Relaxed crystal structures

Ba3OSe2 (C2/c), relaxed in r2SCAN+rVV10:
{"group": "C2/c", "cell": {"a": 7.007, "b": 14.212, "c": 15.691, "beta": 94.71}, "sites": [["Ba", "4e", 0, 0.0137, 0.25], ["Ba", "4e", 0, 0.4003, 0.25], ["Ba", "8f", 0.185, 0.3245, 0.8684], ["Ba", "8f", 0.2363, 0.0975, 0.5318], ["O", "8f", 0.2224, 0.4958, 0.8416], ["Se", "8f", 0.2203, 0.2069, 0.3427], ["Se", "8f", 0.241, 0.1019, 0.9273]]}

Ba3Lu2O6 (I4/mmm), relaxed in r2SCAN+rVV10:
{"group": "I4/mmm", "cell": {"a": 4.279, "c": 21.33}, "sites": [["Ba", "2a", 0, 0, 0], ["Ba", "4e", 0, 0, 0.1823], ["Lu", "4e", 0, 0, 0.3985], ["O", "4e", 0, 0, 0.302], ["O", "8g", 0, 0.5, 0.0834]]}

Ba3Sc2O6 (I4/mmm), relaxed in r2SCAN+rVV10:
{"group": "I4/mmm", "cell": {"a": 4.135, "c": 21.32}, "sites": [["Ba", "2a", 0, 0, 0], ["Ba", "4e", 0, 0, 0.1818], ["Sc", "4e", 0, 0, 0.3974], ["O", "4e", 0, 0, 0.3056], ["O", "8g", 0, 0.5, 0.0853]]}

Ba3MgO4 (Pnma), relaxed in r2SCAN+rVV10:
{"group": "Pnma", "cell": {"a": 7.796, "b": 9.225, "c": 7.926}, "sites": [["Ba", "8d", 0.9748, 0.0384, 0.2327], ["Ba", "4c", 0.1952, 0.25, 0.5627], ["Mg", "4c", 0.2231, 0.25, 0.0014], ["O", "4c", 1.0023, 0.25, 0.8822], ["O", "4c", 0.2062, 0.25, 0.2499], ["O", "8d", 0.3064, 0.0489, 0.9693]]}
